Relaxed structures from a DFT study of these cases:
- a 2-atom Au cluster on bare WC(0001), ending in W
- a single Au adatom on bare WC(0001), ending in W
- a 3-atom Au cluster on bare WC(0001), ending in W
- a 4-atom Au cluster on bare WC(0001), ending in W
- a 5-atom Au cluster on bare WC(0001), ending in W
- a 6-atom Au cluster on bare WC(0001), ending in W

They can include metastable forms and reference structures, such as a clean host or a free molecule. Learned potentials proposed many of the starting structures, and made any amorphous part.

A slab (AuC36W48), relaxed in r2SCAN+rVV10 with the first 36 atoms held:
85
Lattice="10.0706 0 0 -5.0353 8.7213 0 0 0 27" pbc="T T F"
W 0 0 2
W 5.035 0 2
W 2.518 1.454 2
W 7.553 1.454 2
W 0 2.907 2
W 5.035 2.907 2
W -2.518 4.361 2
W 2.518 4.361 2
W 0 5.814 2
W 5.035 5.814 2
W -2.518 7.268 2
W 2.518 7.268 2
C 1.678 0 3.416
C 6.714 0 3.416
C -0.839 1.454 3.416
C 4.196 1.454 3.416
C 1.678 2.907 3.416
C 6.714 2.907 3.416
C -0.839 4.361 3.416
C 4.196 4.361 3.416
C -3.357 5.814 3.416
C 1.678 5.814 3.416
C -0.839 7.268 3.416
C 4.196 7.268 3.416
W 0 0 4.833
W 5.035 0 4.833
W 2.518 1.454 4.833
W 7.553 1.454 4.833
W 0 2.907 4.833
W 5.035 2.907 4.833
W -2.518 4.361 4.833
W 2.518 4.361 4.833
W 0 5.814 4.833
W 5.035 5.814 4.833
W -2.518 7.268 4.833
W 2.518 7.268 4.833
C 6.712 0 6.254
C -0.839 1.454 6.251
C 4.197 1.452 6.254
C 1.679 2.906 6.252
C 6.714 2.909 6.252
C -0.839 4.362 6.254
C 4.196 4.361 6.251
C -3.356 5.816 6.254
C 1.677 5.814 6.254
C -0.839 7.268 6.262
C 4.194 7.268 6.252
C -3.356 8.72 6.254
W 5.036 0.001 7.676
W 10.068 0 7.664
W 2.519 1.451 7.668
W 7.554 1.456 7.664
W 0.002 2.905 7.664
W 5.037 2.909 7.664
W -2.516 4.363 7.668
W 2.519 4.358 7.664
W 0 5.813 7.677
W 5.033 5.814 7.664
W -2.519 7.268 7.677
W 2.515 7.268 7.667
C 1.671 0.003 9.102
C 6.72 0.004 9.102
C -0.839 1.454 9.097
C 4.196 1.462 9.102
C 1.683 2.899 9.098
C 6.718 2.914 9.098
C -0.839 4.352 9.102
C 4.196 4.361 9.097
C 1.685 5.809 9.102
C 6.706 5.81 9.102
C -0.839 7.268 9.142
C 4.187 7.268 9.098
W 10.065 0 10.45
W 7.556 1.459 10.449
W 5.038 2.912 10.449
W 2.521 4.356 10.45
W 5.064 0.051 10.476
W 2.512 1.463 10.46
W 0.003 2.902 10.45
W 7.547 4.351 10.46
W 0.029 5.764 10.476
W 5.03 5.814 10.45
W -2.576 7.268 10.476
W 2.529 7.268 10.46
Au -0.839 7.268 12.528

A slab (AuC36W48), relaxed in RPBE with the first 36 atoms held:
85
Lattice="10.0706 0 0 -5.0353 8.7213 0 0 0 27" pbc="T T F"
W 0 0 2
W 5.035 0 2
W 2.518 1.454 2
W 7.553 1.454 2
W 0 2.907 2
W 5.035 2.907 2
W -2.518 4.361 2
W 2.518 4.361 2
W 0 5.814 2
W 5.035 5.814 2
W -2.518 7.268 2
W 2.518 7.268 2
C 1.678 0 3.416
C 6.714 0 3.416
C -0.839 1.454 3.416
C 4.196 1.454 3.416
C 1.678 2.907 3.416
C 6.714 2.907 3.416
C -0.839 4.361 3.416
C 4.196 4.361 3.416
C -3.357 5.814 3.416
C 1.678 5.814 3.416
C -0.839 7.268 3.416
C 4.196 7.268 3.416
W 0 0 4.833
W 5.035 0 4.833
W 2.518 1.454 4.833
W 7.553 1.454 4.833
W 0 2.907 4.833
W 5.035 2.907 4.833
W -2.518 4.361 4.833
W 2.518 4.361 4.833
W 0 5.814 4.833
W 5.035 5.814 4.833
W -2.518 7.268 4.833
W 2.518 7.268 4.833
C 6.712 0.001 6.274
C -0.839 1.454 6.271
C 4.197 1.453 6.274
C 1.68 2.905 6.271
C 6.715 2.909 6.271
C -0.838 4.362 6.274
C 4.196 4.361 6.271
C -3.357 5.816 6.274
C 1.677 5.814 6.274
C -0.839 7.268 6.281
C 4.194 7.268 6.271
C -3.357 8.72 6.274
W 5.036 0.001 7.712
W 10.068 0 7.7
W 2.519 1.451 7.702
W 7.554 1.456 7.7
W 0.002 2.905 7.7
W 5.037 2.909 7.7
W -2.516 4.364 7.702
W 2.519 4.358 7.7
W 0 5.814 7.712
W 5.033 5.815 7.7
W -2.519 7.268 7.712
W 2.514 7.268 7.702
C 1.673 0.002 9.157
C 6.718 0.004 9.157
C -0.839 1.454 9.151
C 4.197 1.46 9.157
C 1.683 2.899 9.151
C 6.718 2.916 9.151
C -0.838 4.354 9.157
C 4.196 4.361 9.151
C 1.683 5.81 9.157
C 6.708 5.812 9.157
C -0.839 7.268 9.192
C 4.186 7.268 9.151
W 5.059 0.042 10.547
W 10.065 -0.001 10.516
W 2.513 1.462 10.527
W 7.555 1.459 10.516
W 0.003 2.903 10.517
W 5.038 2.911 10.516
W 2.52 4.356 10.516
W 7.548 4.352 10.527
W 0.024 5.772 10.547
W 5.03 5.815 10.517
W -2.566 7.268 10.547
W 2.528 7.268 10.527
Au -0.839 7.268 12.687

A slab (AuC36W48), relaxed in PBEsol with the first 36 atoms held:
85
Lattice="10.0706 0 0 -5.0353 8.7213 0 0 0 27" pbc="T T F"
W 0 0 2
W 5.035 0 2
W 2.518 1.454 2
W 7.553 1.454 2
W 0 2.907 2
W 5.035 2.907 2
W -2.518 4.361 2
W 2.518 4.361 2
W 0 5.814 2
W 5.035 5.814 2
W -2.518 7.268 2
W 2.518 7.268 2
C 1.678 0 3.416
C 6.714 0 3.416
C -0.839 1.454 3.416
C 4.196 1.454 3.416
C 1.678 2.907 3.416
C 6.714 2.907 3.416
C -0.839 4.361 3.416
C 4.196 4.361 3.416
C -3.357 5.814 3.416
C 1.678 5.814 3.416
C -0.839 7.268 3.416
C 4.196 7.268 3.416
W 0 0 4.833
W 5.035 0 4.833
W 2.518 1.454 4.833
W 7.553 1.454 4.833
W 0 2.907 4.833
W 5.035 2.907 4.833
W -2.518 4.361 4.833
W 2.518 4.361 4.833
W 0 5.814 4.833
W 5.035 5.814 4.833
W -2.518 7.268 4.833
W 2.518 7.268 4.833
C 6.712 0 6.249
C -0.839 1.454 6.247
C 4.197 1.452 6.249
C 1.679 2.906 6.247
C 6.715 2.909 6.247
C -0.838 4.362 6.249
C 4.196 4.361 6.247
C -3.356 5.816 6.249
C 1.677 5.814 6.249
C 4.194 7.268 6.247
C -3.356 8.72 6.249
C -0.839 7.268 6.256
W 5.035 0 7.668
W 10.069 0 7.656
W 2.519 1.451 7.659
W 7.554 1.456 7.656
W 0.001 2.905 7.656
W 5.036 2.909 7.657
W -2.516 4.363 7.659
W 2.519 4.359 7.656
W 0 5.814 7.668
W 5.033 5.814 7.657
W -2.518 7.268 7.668
W 2.515 7.268 7.659
C 1.673 0.002 9.091
C 6.718 0.004 9.091
C -0.84 1.453 9.086
C 4.197 1.46 9.091
C 1.683 2.899 9.086
C 6.718 2.915 9.087
C -0.838 4.355 9.091
C 4.196 4.36 9.086
C 1.683 5.81 9.091
C 6.708 5.812 9.091
C -0.839 7.268 9.13
C 4.187 7.268 9.086
W 10.065 0 10.429
W 2.512 1.463 10.439
W 7.555 1.459 10.43
W 0.003 2.903 10.429
W 5.038 2.911 10.43
W 2.52 4.356 10.429
W 7.548 4.352 10.439
W 5.03 5.815 10.429
W 2.528 7.268 10.439
W 5.063 0.048 10.46
W 0.028 5.766 10.46
W -2.573 7.268 10.46
Au -0.839 7.268 12.502

A slab (Au2C36W48), relaxed in r2SCAN+rVV10 with the first 36 atoms held:
86
Lattice="10.0706 0 0 -5.0353 8.7213 0 0 0 27" pbc="T T F"
W 0 0 2
W 5.035 0 2
W 2.518 1.454 2
W 7.553 1.454 2
W 0 2.907 2
W 5.035 2.907 2
W -2.518 4.361 2
W 2.518 4.361 2
W 0 5.814 2
W 5.035 5.814 2
W -2.518 7.268 2
W 2.518 7.268 2
C 1.678 0 3.416
C 6.714 0 3.416
C -0.839 1.454 3.416
C 4.196 1.454 3.416
C 1.678 2.907 3.416
C 6.714 2.907 3.416
C -0.839 4.361 3.416
C 4.196 4.361 3.416
C -3.357 5.814 3.416
C 1.678 5.814 3.416
C -0.839 7.268 3.416
C 4.196 7.268 3.416
W 0 0 4.833
W 5.035 0 4.833
W 2.518 1.454 4.833
W 7.553 1.454 4.833
W 0 2.907 4.833
W 5.035 2.907 4.833
W -2.518 4.361 4.833
W 2.518 4.361 4.833
W 0 5.814 4.833
W 5.035 5.814 4.833
W -2.518 7.268 4.833
W 2.518 7.268 4.833
C 1.681 0.001 6.254
C -0.839 1.452 6.252
C 4.198 1.457 6.255
C 1.679 2.909 6.253
C 6.713 2.909 6.257
C -0.843 4.361 6.255
C 4.197 4.362 6.264
C 1.677 5.813 6.254
C 6.712 5.814 6.264
C -0.841 7.268 6.253
C 4.198 7.264 6.256
C 1.68 8.72 6.251
W 0.002 -0.001 7.663
W 5.037 0 7.659
W 2.519 1.457 7.664
W 7.555 1.451 7.661
W -0.001 2.905 7.659
W 5.037 2.91 7.677
W 2.515 4.361 7.671
W 7.549 4.361 7.677
W -0.004 5.814 7.664
W 5.035 5.814 7.684
W -2.517 7.27 7.671
W 2.517 7.265 7.663
C 1.683 0.012 9.099
C 9.234 1.445 9.093
C 4.201 1.455 9.096
C 1.671 2.906 9.096
C 6.717 2.901 9.111
C -0.843 4.357 9.096
C 4.187 4.361 9.14
C -3.353 5.823 9.14
C 1.666 5.816 9.099
C -0.834 7.274 9.095
C 4.192 7.274 9.102
C 1.684 8.714 9.093
W -0.002 0.011 10.447
W 5.041 0.002 10.439
W 7.558 1.445 10.44
W -0.005 2.903 10.439
W 2.509 7.275 10.447
W 2.515 1.452 10.451
W 5.045 2.847 10.486
W -2.47 4.322 10.486
W 2.456 4.349 10.469
W 0.003 5.816 10.451
W 5.007 5.863 10.501
W -2.476 7.315 10.47
Au 4.2 4.354 12.561
Au -3.353 5.808 12.561

A slab (Au2C36W48), relaxed in r2SCAN+rVV10 with the first 36 atoms held:
86
Lattice="10.0706 0 0 -5.0353 8.7213 0 0 0 27" pbc="T T F"
W 0 0 2
W 5.035 0 2
W 2.518 1.454 2
W 7.553 1.454 2
W 0 2.907 2
W 5.035 2.907 2
W -2.518 4.361 2
W 2.518 4.361 2
W 0 5.814 2
W 5.035 5.814 2
W -2.518 7.268 2
W 2.518 7.268 2
C 1.678 0 3.416
C 6.714 0 3.416
C -0.839 1.454 3.416
C 4.196 1.454 3.416
C 1.678 2.907 3.416
C 6.714 2.907 3.416
C -0.839 4.361 3.416
C 4.196 4.361 3.416
C -3.357 5.814 3.416
C 1.678 5.814 3.416
C -0.839 7.268 3.416
C 4.196 7.268 3.416
W 0 0 4.833
W 5.035 0 4.833
W 2.518 1.454 4.833
W 7.553 1.454 4.833
W 0 2.907 4.833
W 5.035 2.907 4.833
W -2.518 4.361 4.833
W 2.518 4.361 4.833
W 0 5.814 4.833
W 5.035 5.814 4.833
W -2.518 7.268 4.833
W 2.518 7.268 4.833
C 1.679 -0.001 6.253
C 6.714 0 6.252
C -0.839 1.453 6.252
C 4.196 1.454 6.252
C 1.679 2.907 6.252
C 6.714 2.908 6.253
C -0.841 4.361 6.253
C 4.197 4.362 6.253
C -3.357 5.814 6.257
C 1.678 5.814 6.252
C -0.84 7.268 6.253
C 4.197 7.267 6.253
W 5.035 0.001 7.667
W 2.518 1.454 7.667
W 7.553 1.454 7.667
W 0 2.907 7.667
W 5.036 2.909 7.669
W -2.518 4.361 7.674
W 2.518 4.361 7.667
W -0.002 5.814 7.669
W 5.035 5.814 7.674
W -2.518 7.268 7.673
W 2.517 7.268 7.667
W -5.035 8.72 7.67
C 1.678 0.003 9.101
C 6.713 0 9.1
C -0.838 1.452 9.1
C 4.198 1.457 9.101
C 1.678 2.907 9.1
C 6.712 2.905 9.101
C -0.837 4.359 9.101
C 4.195 4.359 9.102
C 1.676 5.814 9.1
C 6.713 5.814 9.127
C -0.837 7.269 9.101
C 4.194 7.269 9.102
W -0.008 0.014 10.459
W 2.516 1.453 10.454
W 7.551 1.455 10.453
W 0 2.91 10.454
W 5.027 2.893 10.461
W -2.502 4.333 10.477
W 2.52 4.359 10.453
W 0.016 5.814 10.458
W 5.003 5.814 10.478
W -2.502 7.295 10.477
W 2.519 7.269 10.454
W 0 8.719 10.454
Au 6.714 5.811 12.56
Au 6.701 5.777 15.059

A slab (Au2C36W48), relaxed in RPBE with the first 36 atoms held:
86
Lattice="10.0706 0 0 -5.0353 8.7213 0 0 0 27" pbc="T T F"
W 0 0 2
W 5.035 0 2
W 2.518 1.454 2
W 7.553 1.454 2
W 0 2.907 2
W 5.035 2.907 2
W -2.518 4.361 2
W 2.518 4.361 2
W 0 5.814 2
W 5.035 5.814 2
W -2.518 7.268 2
W 2.518 7.268 2
C 1.678 0 3.416
C 6.714 0 3.416
C -0.839 1.454 3.416
C 4.196 1.454 3.416
C 1.678 2.907 3.416
C 6.714 2.907 3.416
C -0.839 4.361 3.416
C 4.196 4.361 3.416
C -3.357 5.814 3.416
C 1.678 5.814 3.416
C -0.839 7.268 3.416
C 4.196 7.268 3.416
W 0 0 4.833
W 5.035 0 4.833
W 2.518 1.454 4.833
W 7.553 1.454 4.833
W 0 2.907 4.833
W 5.035 2.907 4.833
W -2.518 4.361 4.833
W 2.518 4.361 4.833
W 0 5.814 4.833
W 5.035 5.814 4.833
W -2.518 7.268 4.833
W 2.518 7.268 4.833
C 1.681 0.002 6.272
C -0.839 1.451 6.271
C 4.198 1.457 6.273
C 1.678 2.909 6.271
C 6.713 2.908 6.276
C -0.843 4.361 6.273
C 4.197 4.362 6.281
C 1.676 5.813 6.272
C 6.712 5.814 6.281
C -0.84 7.269 6.271
C 4.198 7.264 6.276
C 1.68 8.72 6.271
W 5.038 0.001 7.696
W 2.52 1.457 7.699
W 7.555 1.45 7.697
W -0.002 2.906 7.696
W 5.037 2.91 7.71
W 2.515 4.362 7.705
W 7.549 4.36 7.71
W -0.004 5.814 7.699
W 5.036 5.813 7.721
W -2.517 7.27 7.705
W 2.518 7.265 7.7
W -5.032 8.72 7.7
C 9.234 1.444 9.147
C 4.201 1.458 9.15
C 1.671 2.907 9.148
C -0.836 7.274 9.148
C 1.685 8.714 9.147
C 1.683 0.01 9.152
C 6.715 2.904 9.166
C -0.846 4.358 9.15
C 4.187 4.361 9.187
C -3.353 5.823 9.187
C 1.668 5.816 9.152
C 4.195 7.269 9.161
W -0.001 0.01 10.516
W 5.04 0.003 10.506
W 7.556 1.448 10.508
W 2.514 1.452 10.517
W -0.005 2.904 10.507
W 2.466 4.349 10.536
W 0.003 5.816 10.517
W -2.482 7.306 10.536
W 2.51 7.274 10.516
W 5.038 2.861 10.556
W -2.479 4.335 10.556
W 5.017 5.846 10.582
Au 4.17 4.347 12.728
Au -3.332 5.83 12.729

A slab (Au2C36W48), relaxed in PBEsol with the first 36 atoms held:
86
Lattice="10.0706 0 0 -5.0353 8.7213 0 0 0 27" pbc="T T F"
W 0 0 2
W 5.035 0 2
W 2.518 1.454 2
W 7.553 1.454 2
W 0 2.907 2
W 5.035 2.907 2
W -2.518 4.361 2
W 2.518 4.361 2
W 0 5.814 2
W 5.035 5.814 2
W -2.518 7.268 2
W 2.518 7.268 2
C 1.678 0 3.416
C 6.714 0 3.416
C -0.839 1.454 3.416
C 4.196 1.454 3.416
C 1.678 2.907 3.416
C 6.714 2.907 3.416
C -0.839 4.361 3.416
C 4.196 4.361 3.416
C -3.357 5.814 3.416
C 1.678 5.814 3.416
C -0.839 7.268 3.416
C 4.196 7.268 3.416
W 0 0 4.833
W 5.035 0 4.833
W 2.518 1.454 4.833
W 7.553 1.454 4.833
W 0 2.907 4.833
W 5.035 2.907 4.833
W -2.518 4.361 4.833
W 2.518 4.361 4.833
W 0 5.814 4.833
W 5.035 5.814 4.833
W -2.518 7.268 4.833
W 2.518 7.268 4.833
C 1.681 0.001 6.247
C -0.839 1.452 6.245
C 4.198 1.457 6.248
C 1.679 2.909 6.247
C -0.843 4.361 6.248
C 1.677 5.813 6.247
C -0.841 7.268 6.247
C 4.198 7.264 6.25
C 1.68 8.72 6.245
C 6.713 2.909 6.251
C 4.197 4.362 6.256
C 6.712 5.814 6.256
W 0.002 0 7.655
W 5.037 0 7.652
W 2.519 1.456 7.656
W 7.554 1.451 7.653
W -0.001 2.905 7.652
W 5.037 2.91 7.667
W 2.515 4.361 7.663
W 7.55 4.361 7.667
W -0.003 5.814 7.656
W 5.035 5.814 7.674
W -2.516 7.27 7.663
W 2.517 7.266 7.655
C 1.682 0.01 9.086
C 9.234 1.446 9.081
C 4.199 1.455 9.083
C 1.671 2.905 9.083
C 6.716 2.903 9.099
C -0.842 4.358 9.083
C 4.187 4.362 9.12
C -3.353 5.823 9.12
C 1.668 5.817 9.086
C -0.834 7.273 9.083
C 4.193 7.274 9.088
C 1.684 8.715 9.081
W -0.002 0.011 10.428
W 5.041 0.002 10.42
W 7.557 1.446 10.421
W 2.515 1.451 10.432
W -0.005 2.904 10.42
W 0.004 5.815 10.432
W 2.509 7.275 10.428
W 5.041 2.851 10.466
W -2.472 4.328 10.466
W 2.462 4.348 10.451
W 5.01 5.858 10.481
W -2.479 7.31 10.451
Au 4.215 4.363 12.534
Au 6.703 5.799 12.534

A slab (Au2C36W48), relaxed in RPBE with the first 36 atoms held:
86
Lattice="10.0706 0 0 -5.0353 8.7213 0 0 0 27" pbc="T T F"
W 0 0 2
W 5.035 0 2
W 2.518 1.454 2
W 7.553 1.454 2
W 0 2.907 2
W 5.035 2.907 2
W -2.518 4.361 2
W 2.518 4.361 2
W 0 5.814 2
W 5.035 5.814 2
W -2.518 7.268 2
W 2.518 7.268 2
C 1.678 0 3.416
C 6.714 0 3.416
C -0.839 1.454 3.416
C 4.196 1.454 3.416
C 1.678 2.907 3.416
C 6.714 2.907 3.416
C -0.839 4.361 3.416
C 4.196 4.361 3.416
C -3.357 5.814 3.416
C 1.678 5.814 3.416
C -0.839 7.268 3.416
C 4.196 7.268 3.416
W 0 0 4.833
W 5.035 0 4.833
W 2.518 1.454 4.833
W 7.553 1.454 4.833
W 0 2.907 4.833
W 5.035 2.907 4.833
W -2.518 4.361 4.833
W 2.518 4.361 4.833
W 0 5.814 4.833
W 5.035 5.814 4.833
W -2.518 7.268 4.833
W 2.518 7.268 4.833
C 6.714 0 6.271
C -0.839 1.453 6.271
C 4.196 1.454 6.271
C 1.679 2.907 6.271
C 6.714 2.908 6.272
C -0.841 4.361 6.272
C 4.197 4.362 6.272
C -3.357 5.814 6.276
C 1.678 5.814 6.271
C -0.841 7.268 6.272
C 4.197 7.267 6.272
C -3.356 8.72 6.272
W 5.035 0 7.701
W 2.518 1.454 7.701
W 7.553 1.454 7.701
W 0 2.907 7.701
W 5.036 2.909 7.704
W -2.518 4.361 7.708
W 2.518 4.361 7.701
W -0.002 5.814 7.703
W 5.035 5.814 7.708
W -2.518 7.268 7.708
W 2.518 7.268 7.701
W -5.034 8.72 7.704
C 1.679 0.001 9.154
C 6.714 0 9.151
C -0.838 1.452 9.152
C 4.197 1.456 9.152
C 1.679 2.907 9.151
C 6.714 2.906 9.154
C -0.839 4.36 9.154
C 4.195 4.36 9.155
C -3.357 5.814 9.181
C 1.676 5.814 9.152
C -0.838 7.269 9.154
C 4.195 7.268 9.154
W -0.008 0.013 10.524
W 2.516 1.453 10.519
W 7.551 1.454 10.519
W 0 2.909 10.519
W 5.028 2.894 10.524
W -2.503 4.336 10.546
W 2.519 4.36 10.519
W 0.015 5.814 10.524
W 5.007 5.814 10.546
W -2.504 7.293 10.546
W 2.519 7.269 10.519
W 0 8.719 10.519
Au -3.355 5.813 12.711
Au 6.718 5.79 15.268

A slab (Au2C36W48), relaxed in PBEsol with the first 36 atoms held:
86
Lattice="10.0706 0 0 -5.0353 8.7213 0 0 0 27" pbc="T T F"
W 0 0 2
W 5.035 0 2
W 2.518 1.454 2
W 7.553 1.454 2
W 0 2.907 2
W 5.035 2.907 2
W -2.518 4.361 2
W 2.518 4.361 2
W 0 5.814 2
W 5.035 5.814 2
W -2.518 7.268 2
W 2.518 7.268 2
C 1.678 0 3.416
C 6.714 0 3.416
C -0.839 1.454 3.416
C 4.196 1.454 3.416
C 1.678 2.907 3.416
C 6.714 2.907 3.416
C -0.839 4.361 3.416
C 4.196 4.361 3.416
C -3.357 5.814 3.416
C 1.678 5.814 3.416
C -0.839 7.268 3.416
C 4.196 7.268 3.416
W 0 0 4.833
W 5.035 0 4.833
W 2.518 1.454 4.833
W 7.553 1.454 4.833
W 0 2.907 4.833
W 5.035 2.907 4.833
W -2.518 4.361 4.833
W 2.518 4.361 4.833
W 0 5.814 4.833
W 5.035 5.814 4.833
W -2.518 7.268 4.833
W 2.518 7.268 4.833
C 1.679 -0.001 6.248
C 6.714 0 6.247
C -0.839 1.453 6.247
C 4.196 1.454 6.247
C 1.679 2.907 6.247
C 6.714 2.908 6.248
C -0.84 4.361 6.248
C 4.197 4.362 6.248
C 1.678 5.814 6.247
C -0.84 7.268 6.248
C 4.197 7.267 6.248
C -3.357 5.814 6.252
W 5.036 0 7.658
W 2.518 1.454 7.658
W 7.553 1.454 7.658
W 0 2.907 7.658
W 5.036 2.909 7.661
W -2.518 4.361 7.665
W 2.518 4.361 7.658
W -0.001 5.814 7.66
W 5.035 5.814 7.665
W -2.518 7.268 7.664
W 2.517 7.268 7.658
W -5.034 8.72 7.66
C 1.678 0.002 9.089
C 6.714 0 9.087
C -0.838 1.451 9.088
C 4.197 1.456 9.088
C 1.679 2.907 9.087
C 6.713 2.905 9.089
C -0.837 4.36 9.089
C 4.194 4.359 9.089
C -3.357 5.814 9.114
C 1.676 5.814 9.088
C -0.837 7.269 9.089
C 4.195 7.27 9.089
W -0.008 0.014 10.439
W 2.517 1.453 10.433
W 7.552 1.455 10.433
W 0 2.909 10.432
W 5.027 2.894 10.439
W 2.519 4.36 10.433
W 0.016 5.814 10.439
W 2.519 7.269 10.433
W 0 8.72 10.432
W -2.502 4.334 10.458
W 5.005 5.815 10.458
W -2.502 7.295 10.457
Au -3.356 5.814 12.534
Au 6.716 5.804 15.029

A slab (Au3C36W48), relaxed in r2SCAN+rVV10 with the first 36 atoms held:
87
Lattice="10.0706 0 0 -5.0353 8.7213 0 0 0 27" pbc="T T F"
W 0 0 2
W 5.035 0 2
W 2.518 1.454 2
W 7.553 1.454 2
W 0 2.907 2
W 5.035 2.907 2
W -2.518 4.361 2
W 2.518 4.361 2
W 0 5.814 2
W 5.035 5.814 2
W -2.518 7.268 2
W 2.518 7.268 2
C 1.678 0 3.416
C 6.714 0 3.416
C -0.839 1.454 3.416
C 4.196 1.454 3.416
C 1.678 2.907 3.416
C 6.714 2.907 3.416
C -0.839 4.361 3.416
C 4.196 4.361 3.416
C -3.357 5.814 3.416
C 1.678 5.814 3.416
C -0.839 7.268 3.416
C 4.196 7.268 3.416
W 0 0 4.833
W 5.035 0 4.833
W 2.518 1.454 4.833
W 7.553 1.454 4.833
W 0 2.907 4.833
W 5.035 2.907 4.833
W -2.518 4.361 4.833
W 2.518 4.361 4.833
W 0 5.814 4.833
W 5.035 5.814 4.833
W -2.518 7.268 4.833
W 2.518 7.268 4.833
C 1.676 0 6.252
C -0.839 1.453 6.253
C 4.198 1.451 6.252
C 1.68 2.91 6.252
C 6.715 2.905 6.252
C -0.838 4.363 6.252
C 4.196 4.361 6.254
C 1.68 5.818 6.262
C 6.711 5.815 6.252
C -0.839 7.268 6.253
C 4.192 7.268 6.262
C 1.68 8.718 6.262
W 10.068 0.001 7.67
W 2.518 1.454 7.657
W 7.555 1.452 7.67
W 0.001 2.909 7.661
W 5.036 2.906 7.661
W -2.518 4.361 7.657
W 2.519 4.362 7.67
W 0 5.817 7.67
W 5.033 5.814 7.67
W -2.52 7.268 7.661
W 2.518 7.268 7.691
W 0 8.719 7.67
C 1.677 0.003 9.091
C 6.711 0.005 9.131
C -0.836 1.46 9.101
C 4.195 1.451 9.091
C 1.681 2.908 9.091
C 6.717 2.907 9.091
C -0.84 4.363 9.091
C 4.2 4.355 9.101
C 1.676 5.81 9.13
C 6.712 5.812 9.091
C -0.847 7.268 9.101
C 4.202 7.268 9.131
W 2.518 1.454 10.435
W -0.005 2.899 10.444
W 5.03 2.916 10.444
W -2.518 4.361 10.435
W -2.508 7.268 10.444
W 0.049 0.032 10.469
W 4.984 0.027 10.469
W 7.556 1.512 10.469
W 2.521 4.303 10.468
W -0.052 5.788 10.467
W 5.084 5.783 10.469
W 2.517 7.268 10.536
Au 1.679 5.816 12.607
Au 4.194 7.269 12.608
Au 1.68 8.72 12.608

A slab (Au3C36W48), relaxed in r2SCAN+rVV10 with the first 36 atoms held:
87
Lattice="10.0706 0 0 -5.0353 8.7213 0 0 0 27" pbc="T T F"
W 0 0 2
W 5.035 0 2
W 2.518 1.454 2
W 7.553 1.454 2
W 0 2.907 2
W 5.035 2.907 2
W -2.518 4.361 2
W 2.518 4.361 2
W 0 5.814 2
W 5.035 5.814 2
W -2.518 7.268 2
W 2.518 7.268 2
C 1.678 0 3.416
C 6.714 0 3.416
C -0.839 1.454 3.416
C 4.196 1.454 3.416
C 1.678 2.907 3.416
C 6.714 2.907 3.416
C -0.839 4.361 3.416
C 4.196 4.361 3.416
C -3.357 5.814 3.416
C 1.678 5.814 3.416
C -0.839 7.268 3.416
C 4.196 7.268 3.416
W 0 0 4.833
W 5.035 0 4.833
W 2.518 1.454 4.833
W 7.553 1.454 4.833
W 0 2.907 4.833
W 5.035 2.907 4.833
W -2.518 4.361 4.833
W 2.518 4.361 4.833
W 0 5.814 4.833
W 5.035 5.814 4.833
W -2.518 7.268 4.833
W 2.518 7.268 4.833
C 1.675 0 6.254
C 6.716 0 6.254
C -0.839 1.452 6.26
C 4.195 1.454 6.251
C 1.678 2.908 6.253
C 6.715 2.905 6.253
C -0.839 4.36 6.253
C 4.196 4.362 6.253
C 1.68 5.816 6.253
C 6.713 5.814 6.253
C -0.84 7.268 6.251
C 4.197 7.269 6.26
W 0 0 7.681
W 5.034 0 7.661
W 2.516 1.454 7.665
W 7.554 1.452 7.674
W 0 2.908 7.671
W 5.035 2.906 7.662
W -2.517 4.359 7.665
W 2.518 4.362 7.665
W 0 5.816 7.662
W 5.036 5.813 7.671
W -2.519 7.267 7.665
W 2.519 7.27 7.674
C 1.684 0 9.103
C 6.71 0 9.102
C -0.836 1.461 9.131
C 4.191 1.452 9.095
C 1.685 2.91 9.097
C 6.713 2.906 9.099
C -0.842 4.367 9.096
C 4.194 4.354 9.097
C -3.35 5.811 9.097
C 1.678 5.815 9.099
C -0.844 7.269 9.095
C 4.2 7.261 9.131
W 5.042 0 10.442
W 5.032 2.905 10.444
W -0.003 5.816 10.444
W 0.048 0 10.494
W 2.531 1.457 10.452
W 7.506 1.471 10.478
W 0.011 2.951 10.469
W 2.512 4.346 10.453
W -2.524 4.376 10.453
W 5.047 5.77 10.469
W -2.504 7.264 10.452
W 2.471 7.251 10.477
Au -0.824 1.467 12.581
Au 4.21 7.253 12.581
Au 9.273 -0.001 14.776
